Relaxed structures from a DFT study of gaseous C6F5; name: pentafluorophenyl radical

They can include metastable forms and fragments. An ion may have rearranged or come apart. Learned potentials proposed many of the starting structures.

The neutral form of the molecule with SMILES [c]1c(F)c(F)c(F)c(F)c1F (6 C and 5 F atoms, doublet), relaxed in ωB97X-D3(BJ):
11
pbc="F F F"
C -0.104 -1.575 0.103
C 1.148 -1.024 0.091
F 2.257 -1.757 0.16
C 1.236 0.362 0.001
F 2.422 0.967 -0.017
C 0.074 1.121 -0.073
F 0.161 2.445 -0.16
C -1.178 0.517 -0.057
F -2.275 1.268 -0.127
C -1.273 -0.869 0.033
F -2.469 -1.454 0.047

The cation of the molecule with SMILES [c]1c(F)c(F)c(F)c(F)c1F (6 C and 5 F atoms, charge +1, singlet), relaxed in ωB97X-D3(BJ):
11
pbc="F F F"
C -0.107 -1.634 0.103
C 1.131 -1.058 0.097
F 2.236 -1.719 0.168
C 1.223 0.392 0.005
F 2.395 0.929 0
C 0.077 1.172 -0.075
F 0.162 2.476 -0.157
C -1.161 0.544 -0.064
F -2.254 1.225 -0.133
C -1.259 -0.906 0.026
F -2.442 -1.422 0.03

The anion of the molecule with SMILES [c]1c(F)c(F)c(F)c(F)c1F (6 C and 5 F atoms, charge -1, singlet), relaxed in ωB97X-D3(BJ):
11
pbc="F F F"
C -0.144 -1.692 0.112
C 1.062 -1.044 0.104
F 2.243 -1.758 0.191
C 1.227 0.332 0.013
F 2.447 0.93 0.01
C 0.096 1.128 -0.076
F 0.211 2.474 -0.168
C -1.154 0.529 -0.071
F -2.255 1.319 -0.155
C -1.224 -0.854 0.022
F -2.509 -1.363 0.018

The neutral form of the molecule with SMILES Fc1c#cc(F)c(F)c1F (6 C and 4 F atoms, singlet), relaxed in ωB97X-D3(BJ):
10
pbc="F F F"
F -0.884 -2.343 -1.281
C -0.363 -1.19 -0.883
C 0.411 -0.328 -1.619
C 0.894 0.746 -1.242
C 0.766 1.32 -0.002
F 1.279 2.471 0.409
C -0.008 0.521 0.839
F -0.246 0.908 2.092
C -0.56 -0.704 0.408
F -1.289 -1.401 1.279

The cation of the molecule with SMILES Fc1c#cc(F)c(F)c1F (6 C and 4 F atoms, charge +1, doublet), relaxed in ωB97X-D3(BJ):
10
pbc="F F F"
F -0.854 -2.303 -1.256
C -0.351 -1.19 -0.883
C 0.438 -0.323 -1.649
C 0.912 0.739 -1.277
C 0.763 1.317 -0.009
F 1.252 2.426 0.392
C -0.039 0.509 0.873
F -0.255 0.938 2.085
C -0.572 -0.698 0.455
F -1.294 -1.415 1.269

The anion of the molecule with SMILES Fc1c#cc(F)c(F)c1F (6 C and 4 F atoms, charge -1, doublet), relaxed in ωB97X-D3(BJ):
10
pbc="F F F"
F -0.88 -2.335 -1.23
C -0.324 -1.133 -0.867
C 0.437 -0.368 -1.708
C 0.954 0.798 -1.303
C 0.74 1.262 -0.034
F 1.245 2.45 0.434
C -0.027 0.514 0.852
F -0.267 0.933 2.122
C -0.565 -0.697 0.431
F -1.314 -1.422 1.302
